Relaxed structures: amorphous Si52Ba35Zr13 oxynitride with 14% N

A learned potential made each cell by melting and quenching, and DFT then relaxed it at 0 K.

A cell of the glass, with its volume free (Ba14N8O52Si20Zr5), relaxed in r2SCAN+rVV10:
99
Lattice="11.6403 0 0 0 11.6403 0 0 0 11.6403" pbc="T T T"
O 10.141 4.964 0.043
Si 5.145 10.229 0.059
Si 11.142 0.105 0.175
Ba 1.433 8.807 0.483
O 6.152 4.966 0.575
Si 8.59 1.344 0.67
Si 6.459 3.456 0.927
N 10.227 1.303 0.953
O 0.79 11.275 1.043
O 8.036 2.934 1.051
O 5.309 10.161 1.638
O 7.735 0.395 1.758
Ba 0.634 4.758 1.78
Ba 7.913 9.313 1.796
O 2.408 6.699 2.302
O 2.43 2.656 2.391
O 6.076 3.253 2.524
O 4.605 1.012 2.629
Ba 8.544 5.073 2.638
Ba 4.257 4.84 3.045
O 6.801 6.905 3.038
O 2.923 9.287 2.962
Zr 6.816 1.417 3.201
Si 3.215 1.597 3.309
Si 2.829 7.725 3.46
Zr 4.546 10.717 3.529
Ba 11.165 1.27 3.594
O 2.532 0.169 3.692
O 10.95 3.987 3.886
O 4.32 7.283 4.045
O 8.367 2.149 4.175
O 6.106 9.131 4.244
O 8.577 9.942 4.151
O 10.396 6.464 4.284
Si 5.989 7.48 4.294
N 6.245 11.578 4.423
O 3.736 2.281 4.734
O 1.805 7.912 4.714
Zr 1.893 10.012 4.922
O 0.145 10.834 4.88
Si 10.545 5.054 5.05
Si 7.21 10.266 4.959
O 3.153 4.749 5.323
O 3.813 10.322 5.418
O 8.961 4.658 5.522
Ba 10.516 8.637 5.464
O 1.316 2.703 5.612
O 6.257 6.841 5.726
Si 2.876 3.248 5.762
Zr 8.582 2.764 6.097
N 10.423 2.102 6.513
N 11.455 4.845 6.544
O 6.493 2.45 6.572
N 7.249 10.287 6.616
Si 0.083 3.127 6.655
Ba 3.802 6.789 6.832
O 1.37 9.555 6.911
Ba 4.966 0.282 7.068
O 3.249 2.862 7.322
O 0.533 7.274 7.586
O 9.181 8.412 7.634
Ba 7.858 6.13 7.679
Si 8.339 9.827 7.727
Ba 0.316 0.133 7.876
Si 0.504 5.674 7.943
Si 6.504 3.096 8.085
O 0.776 2.843 8.174
O 8.129 3.409 8.18
Si 1.262 8.597 8.235
N 2.069 5.189 8.301
O 9.532 10.783 8.337
O 5.704 4.453 8.351
Si 2.282 3.548 8.536
O 5.041 9.76 8.894
O 2.877 11.265 8.966
O 6.007 1.834 9.065
O 5.977 7.271 9.095
N 2.694 8.382 9.063
O 11.025 5.505 9.201
O 0.161 9.28 9.264
O 7.636 9.472 9.251
Si 3.449 9.834 9.396
Si 6.185 8.773 9.532
Zr 9.919 9.322 9.832
Ba 10.073 2.831 9.922
O 2.82 3.168 9.989
Ba 4.418 5.439 10.275
O 0.037 0.68 10.378
O 9.765 7.433 10.543
Si 6.417 1.306 10.571
N 8.035 1.108 10.751
Si 10.78 6.135 10.754
O 5.472 0.004 10.971
O 3.634 9.919 11.125
O 6.1 9.002 11.174
Ba 2.673 1.068 11.345
O 0.521 6.579 11.457
O 5.677 2.431 11.572
O 10.227 10.3 11.554

A cell of the glass, with its volume free (Ba13N8O51Si20Zr5), relaxed in r2SCAN+rVV10:
97
Lattice="11.4377 0 0 0 11.4377 0 0 0 11.4377" pbc="T T T"
O 9.184 10.559 0.087
O 8.12 7.074 0.295
Si 8.556 3.575 0.554
O 2.664 3.76 0.937
Si 9.533 7.64 0.889
O 4.155 10.102 0.859
Si 4.038 8.496 0.958
Ba 0.036 1.849 1.118
O 8.782 2.076 1.066
O 5.5 7.785 1.067
N 5.5 4.816 1.297
Zr 6.825 6.356 1.716
Si 8.926 10.444 1.774
N 8.371 4.683 1.853
O 10.273 6.589 1.912
O 11.159 4.146 2.028
O 9.111 8.793 1.992
O 7.374 10.868 1.995
Ba 1.166 9.901 2.121
O 2.16 5.909 2.347
Zr 3.747 4.524 2.395
Si 9.929 5.053 2.509
O 3.43 8.24 2.537
N 10.072 11.147 2.751
Ba 7.09 2.588 3.142
Si 2.503 7.135 3.34
Ba 5.361 10.027 3.345
N 2.768 0.214 3.439
N 3.896 2.998 3.595
O 6.714 6.711 3.708
O 1.246 7.901 3.896
O 0.374 1.565 3.961
O 9.992 5.26 4.111
Si 3.661 1.474 4.274
O 9.246 2.374 4.341
O 3.479 6.253 4.374
Zr 9.935 0.613 4.537
Ba 0.971 4.045 4.467
Si 1.518 0.554 4.559
Ba 10.282 7.723 4.593
O 5.19 0.884 4.651
O 7.171 8.851 5.086
N 7.67 0.089 5.242
Si 6.821 7.224 5.27
O 0.481 10.896 5.253
N 2.57 1.399 5.646
Si 6.423 1.092 5.758
O 6.74 2.661 5.871
Si 7.936 10.039 5.947
Si 3.828 6.419 6.008
O 5.342 7.113 5.985
O 9.541 9.794 6.01
Ba 8.981 4.203 6.206
O 7.986 6.615 6.155
O 0.757 5.83 6.501
O 2.831 7.646 6.545
O 0.814 2.947 6.933
N 3.603 5.114 7.001
O 0.372 8.469 7.103
O 5.772 0.581 7.194
O 9.974 0.707 7.224
Si 1.903 1.727 7.166
Si 1.352 7.177 7.203
Zr 11.25 10.436 7.213
O 7.336 9.871 7.494
O 1.313 0.294 7.784
Ba 5.301 3.407 7.947
Zr 1.836 4.449 8.051
O 2.943 2.456 8.169
Si 6.607 11.118 8.278
Si 9.365 1.265 8.61
O 9.289 2.884 8.601
O 9.338 5.426 8.61
O 1.685 6.655 8.712
O 7.812 0.688 8.842
Ba 8.842 7.753 9.044
O 10.401 9.966 9.074
Ba 4.213 7.057 9.225
O 0.171 4.223 9.323
Si 10.009 4.195 9.355
O 5.661 10.651 9.455
O 2.815 4.435 9.912
O 5.719 5.228 9.933
O 10.206 0.898 9.954
Ba 2.854 11.006 10.035
Si 10.475 10.773 10.497
O 2.232 1.779 10.82
O 4.7 2.901 10.859
Si 3.028 3.145 10.902
O 9.698 4.096 10.956
O 7.154 3.399 11.118
O 10.537 7.974 11.147
Si 5.726 4.205 11.156
O 0.45 10.764 11.241
O 3.004 7.884 11.331
Ba 6.665 0.64 11.384
Ba 0.935 5.955 11.378

A cell of the glass, with its volume free (Ba13N8O51Si20Zr5), relaxed in r2SCAN+rVV10:
97
Lattice="11.522 0 0 0 11.522 0 0 0 11.522" pbc="T T T"
O 2.687 3.175 0.186
O 10.354 3.577 0.286
Si 6.354 4.398 0.348
Ba 1.309 5.251 0.328
O 2.112 0.513 0.356
Si 6.119 1.612 0.387
O 0.266 10.21 0.549
Si 1.925 10.407 0.542
O 3.112 7.246 0.82
Si 11.14 8.728 0.855
O 4.513 1.451 0.963
O 9.561 9.045 0.983
Zr 5.274 6.907 1.124
Ba 9.321 6.229 1.203
O 5.055 4.851 1.322
O 7.555 4.212 1.495
N 7.092 1.497 1.749
Si 10.749 2.951 1.73
O 7.033 7.593 1.85
O 11.514 1.587 1.971
N 2.539 9.886 2.031
Ba 5.231 10.523 1.979
O 0.253 8.137 2.278
Si 7.792 2.85 2.407
O 11.456 4.303 2.417
Ba 9.563 11.352 2.5
O 9.378 2.73 2.667
Zr 2.307 8.003 2.653
O 1.984 5.766 2.853
O 4.531 7.882 2.995
Ba 4.282 3.127 3.15
O 7.532 9.856 3.102
Si 7.687 8.276 3.229
Si 1.088 4.621 3.575
O 9.079 7.571 3.576
Ba 1.676 0.6 3.844
O 4.512 0.239 3.933
O 7.221 3.251 3.914
O 1.865 3.287 3.963
Si 5.096 7.64 4.521
O 6.721 7.722 4.475
O 4.75 6.048 4.734
O 2.107 8.115 4.705
O 0.19 5.298 4.791
O 10.917 10.935 4.764
Ba 11.059 8.278 4.907
Si 7.8 3.727 5.359
O 9.146 4.662 5.357
O 4.109 3.804 5.741
N 4.605 8.735 5.721
Zr 4.734 11.146 5.733
O 6.624 4.69 5.932
Si 2.892 8.885 5.9
O 2.638 10.471 5.855
O 6.69 0.225 6.02
Si 10.658 5.002 5.988
O 3.481 1.259 6.061
Si 5.026 5.122 6.055
O 8.109 2.487 6.322
Si 10.847 11.326 6.339
O 0.341 1.147 6.509
O 9.313 0.227 6.722
Ba 7.95 6.909 6.721
Si 7.869 0.943 6.835
Si 3.601 2.649 6.788
O 10.524 6.37 6.833
O 11.112 3.719 6.862
O 11.314 10.1 7.294
O 2.118 3.001 7.423
O 2.539 8.358 7.393
Si 0.516 2.506 7.462
N 4.72 5.877 7.468
O 4.791 2.594 7.896
O 4.767 11.036 8.021
Zr 4.461 7.65 8.182
O 7.489 1.087 8.417
Ba 2.068 11.261 8.5
O 7.822 5.247 8.709
Ba 0.399 7.885 8.825
O 0.057 2.157 8.929
O 6.511 7.645 8.918
Zr 5.493 0.983 9.036
Ba 9.151 3.086 9.507
Ba 4.101 4.393 9.641
Si 7.393 6.426 9.724
N 3.342 7.024 9.729
O 3.679 1.394 9.982
O 8.711 7.22 10.253
N 2.483 9.577 10.683
Ba 7.608 9.4 10.848
O 6.229 0.293 10.91
N 6.209 3.003 10.938
Si 3.39 8.201 10.941
N 6.472 5.884 11.071
O 11.469 7.54 11.315
O 5.014 8.523 11.4
Si 3.167 1.672 11.5

A cell of the glass, with its volume free (Ba14N10O51Si21Zr5), relaxed in r2SCAN+rVV10:
101
Lattice="11.4227 0 0 0 11.4227 0 0 0 11.4227" pbc="T T T"
O 8.847 9.794 0.159
N 2.197 9.901 0.219
Ba 1.081 0.994 0.288
N 11.214 8.696 0.693
Si 1.487 8.391 0.796
N 6.167 8.306 0.9
O 4.823 4.664 0.954
O 7.462 5.094 1.08
Ba 6.264 10.871 1.249
Si 8.783 6.072 1.272
O 4.645 1.477 1.35
O 10.056 5.168 1.559
Si 6.002 4.983 2.073
O 1.951 7.668 2.129
Ba 8.851 2.656 2.245
O 8.438 7.253 2.342
O 11.177 0.651 2.435
Ba 2.994 3.379 2.379
Si 6.76 7.748 2.357
N 5.874 6.432 2.902
Ba 9.608 9.82 3.009
N 6.226 3.682 3.146
O 0.201 3.473 3.175
O 7.742 0.235 3.266
O 2.363 0.63 3.258
O 6.791 8.975 3.385
Ba 0.176 6.094 3.549
Ba 3.978 8.504 3.543
Si 0.764 0.367 3.666
N 4.982 11.167 3.866
O 2.593 5.284 4.053
Si 6.527 0.132 4.337
O 0.497 10.328 4.279
Si 3.642 0.608 4.377
O 4.104 2.236 4.412
Si 5.621 2.927 4.476
Si 11.191 2.918 4.618
O 9.577 2.613 4.726
O 0.538 1.481 4.916
O 6.602 1.707 5.049
Ba 6.666 6.211 5.401
Si 2.928 5.846 5.49
O 9.637 6.202 5.494
O 4.133 6.895 5.622
O 8.711 8.854 5.556
O 3.037 0.115 5.798
O 5.469 3.905 5.805
O 0.105 4.022 5.79
O 6.913 10.764 5.76
O 1.586 6.731 6.009
O 9.388 11.401 6.297
Si 9.362 7.544 6.363
Si 8.31 10.232 6.351
Zr 8.513 2.029 6.489
O 10.863 8.184 6.561
O 8.143 4.045 6.707
O 3.162 4.707 6.676
Ba 0.65 10.85 6.723
Si 4.54 3.859 7.148
Zr 9.991 4.619 7.088
Si 0.593 7.219 7.201
O 5.918 8.446 7.387
N 10.182 2.432 7.63
N 8.365 7.114 7.633
O 4.061 2.434 7.654
Ba 4.945 11.38 7.655
O 7.192 1.591 8.017
Ba 1.607 2.982 7.956
O 0.006 5.94 7.975
O 8.123 9.825 7.965
O 1.313 8.31 8.133
Si 7.292 8.308 8.174
O 5.213 4.76 8.325
Ba 3.728 7.266 8.291
O 2.543 10.327 9.089
O 9.691 4.309 9.25
Si 10.041 2.659 9.341
O 2.657 4.978 9.648
Ba 7.468 5.305 9.558
Si 7.18 1.557 9.685
O 10.118 8.721 9.667
O 11.108 11.102 9.71
O 7.029 8.165 9.776
Zr 9.047 10.796 9.819
Zr 0.77 9.313 9.866
O 7.052 11.354 10.027
N 8.879 1.66 10.135
O 0.061 2.696 10.11
Zr 4.351 4.466 10.342
O 4.584 9.086 10.257
N 5.904 2.454 10.378
O 5.144 6.505 10.371
Si 3.401 10.21 10.49
O 4.195 0.217 10.555
Ba 0.262 5.393 10.68
O 1.666 7.574 10.756
Si 5.715 7.973 10.808
O 3.275 2.705 10.918
Si 4.579 1.727 11.207
O 9.103 6.949 11.31
Si 9.804 8.459 11.266

A cell of the glass, with its volume free (Ba14N8O52Si20Zr5), relaxed in r2SCAN+rVV10:
99
Lattice="11.645 0 0 0 11.645 0 0 0 11.645" pbc="T T T"
O 7.192 0.311 0.144
Si 4.562 0.808 0.142
O 10.902 6.069 0.229
O 11.243 1.309 0.35
O 3.095 1.528 0.75
Ba 4.126 4.346 0.798
Ba 8.405 5.535 0.784
Si 0.716 5.779 0.841
O 5.806 6.254 0.751
Ba 3.138 8.89 0.827
O 5.847 8.893 0.804
O 9.371 10.698 0.786
O 7.201 3.328 1.235
O 1.093 7.298 1.486
O 1.926 11.002 1.452
O 4.593 11.538 1.59
Si 5.964 7.535 1.725
O 0.55 4.525 1.942
Si 3.02 0.408 2.01
O 10.506 8.658 2.313
Ba 7.156 10.554 2.357
Si 6.643 2.749 2.638
O 7.359 7.577 2.566
Ba 11.239 11.493 2.554
Si 0.262 8.046 2.722
O 5.063 2.779 2.779
O 4.677 7.628 2.76
O 7.555 1.454 3.034
O 9.733 4.847 3.017
Si 11.138 4.096 3.138
O 10.784 2.482 3.326
O 2.651 5.657 3.351
O 2.836 0.827 3.528
O 1.245 9.087 3.466
O 0.078 6.784 3.743
O 7.219 3.675 3.989
Si 1.363 5.915 4.318
Zr 9.036 2.225 4.37
Ba 3.083 3.162 4.412
Ba 9.039 6.926 4.374
O 5.02 5.12 4.517
N 0.46 4.452 4.615
Zr 4.049 6.995 4.594
O 9.17 0.479 4.987
Si 6.098 4.106 5.126
O 3.626 9.001 5.071
Zr 1.654 8.883 5.519
N 2.137 6.754 5.564
O 5.382 2.83 5.854
N 9.684 3.846 5.877
O 1.351 10.956 5.905
O 11.307 8.403 5.997
Ba 4.025 11.448 5.989
Si 11.247 4.425 6.102
N 6.997 4.937 6.359
O 4.972 6.961 6.503
O 11.293 5.883 6.88
O 11.052 1.073 6.983
Si 8.42 4.084 6.962
O 0.543 3.559 7.188
Si 10.753 7.472 7.183
Si 0.603 11.532 7.213
O 7.836 2.589 7.281
Si 5.864 5.882 7.296
N 9.104 7.521 7.33
O 2.163 8.804 7.655
Ba 8.727 11.533 7.716
O 1.61 1.137 7.826
Si 0.261 2.135 7.964
O 4.831 4.803 7.98
O 5.564 10.721 8.037
Zr 5.891 2.909 8.056
Ba 2.603 6.271 8.051
O 4.434 1.484 8.166
O 8.817 4.977 8.273
O 6.742 6.673 8.426
N 0.091 10.502 8.407
Si 8.405 6.601 8.539
O 11.635 7.727 8.6
Si 0.983 9.118 8.755
Si 5.208 0.292 9.054
O 6.63 1.163 9.234
N 11.387 2.35 9.496
O 6.681 3.718 9.73
Ba 11.059 4.976 9.668
Ba 6.162 8.887 9.903
O 8.34 10.123 10.049
O 8.783 6.889 10.069
O 9.181 0.91 10.344
O 1.473 9.089 10.298
Ba 1.534 0.292 10.514
N 4.406 11.44 10.459
Si 10.405 1.991 10.824
Zr 7.35 2.343 10.974
O 9.384 3.247 11.13
Ba 10.435 8.601 11.192
Si 8.529 11.252 11.183
O 1.826 5.412 11.382
O 5.346 2.175 11.515

A cell of the glass, with its volume free (Ba14N8O52Si20Zr5), relaxed in r2SCAN+rVV10:
99
Lattice="11.4942 0 0 0 11.4942 0 0 0 11.4942" pbc="T T T"
O 5.991 3.563 0.104
Zr 5.804 6.207 0.052
Si 10.873 9.533 0.114
Ba 9.226 6.475 0.422
Zr 4.094 2.819 0.645
O 11.389 3.449 0.913
Si 1.169 4.441 1.111
Ba 2.253 8.157 1.078
N 4.781 7.536 1.225
N 4.754 10.461 1.477
Si 6.634 3.855 1.602
N 6.963 5.519 1.618
O 2.448 3.725 1.725
O 11.123 9.486 1.741
N 7.15 9.064 1.836
O 0.821 5.851 1.869
Si 5.473 8.902 1.923
O 7.881 2.931 2.001
O 3.392 1.314 2.089
Ba 0.333 0.669 2.33
O 5.23 3.484 2.458
Si 3.629 11.262 2.527
Ba 7.537 0.389 2.55
O 2.216 10.483 2.568
O 9.477 7.593 2.667
Si 8.057 8.447 3.126
Si 10.597 8.828 3.198
Si 0.747 6.124 3.562
O 0.309 7.735 3.581
O 4.985 8.866 3.577
Ba 5.188 6.207 3.721
N 9.101 9.667 3.732
Ba 8.701 4.964 3.833
O 11.148 5.104 4.121
O 4.239 11.239 4.062
Ba 3.301 3.203 4.219
N 2.312 6.117 4.19
O 7.397 7.478 4.241
O 11.331 10.028 4.33
O 9.934 0.732 4.514
Si 5.255 10.067 4.699
O 6.695 10.732 4.81
Si 9.872 10.658 4.861
Ba 2.151 9.337 5.071
O 7.918 2.983 5.442
Si 2.478 5.974 5.868
O 3.702 1.726 6.144
O 4.042 5.469 6.074
O 4.726 9.59 6.15
O 1.659 4.58 6.326
O 6.75 5.312 6.271
O 9.486 10.257 6.428
O 1.713 11.394 6.546
Ba 10.32 2.31 6.569
Si 7.322 3.826 6.655
O 2.024 7.241 6.788
Ba 5.946 0.689 6.906
Ba 7.309 7.899 6.877
Si 2.585 1.103 7.1
O 6.088 3.184 7.51
O 1.589 2.349 7.602
O 8.61 4.038 7.697
O 8.479 0.832 7.793
Si 1.764 3.969 7.839
Zr 5.099 5.161 7.852
Si 9.017 10.826 7.922
O 5.223 7.03 8.219
O 3.44 0.698 8.518
O 9.064 6.578 8.45
O 0.334 4.345 8.556
Ba 3.685 8.895 8.607
O 7.944 9.847 8.646
N 3.083 4.585 8.697
Ba 0.091 7.24 8.656
O 10.407 10.75 8.801
Si 8.45 5.168 8.944
O 6.841 5.124 9.298
O 1.141 0.314 9.514
O 10.434 1.732 9.803
Si 11.086 0.262 9.862
Si 2.625 0.764 9.949
O 2.574 6.98 10.041
Ba 7.582 2.118 10.172
N 9.391 4.481 10.212
Si 2.787 5.396 10.171
Zr 11.085 3.583 10.313
O 5.533 10.095 10.346
O 2.617 2.152 10.759
O 7.092 7.525 10.839
O 0.5 8.753 10.794
Zr 7.543 9.576 10.794
O 3.165 10.984 10.836
O 1.357 4.877 10.988
O 3.956 4.97 11.222
O 9.455 8.941 11.189
O 5.12 1.145 11.335
Si 4.744 11.062 11.369
O 10.956 11.181 11.392
O 7.865 11.375 11.453
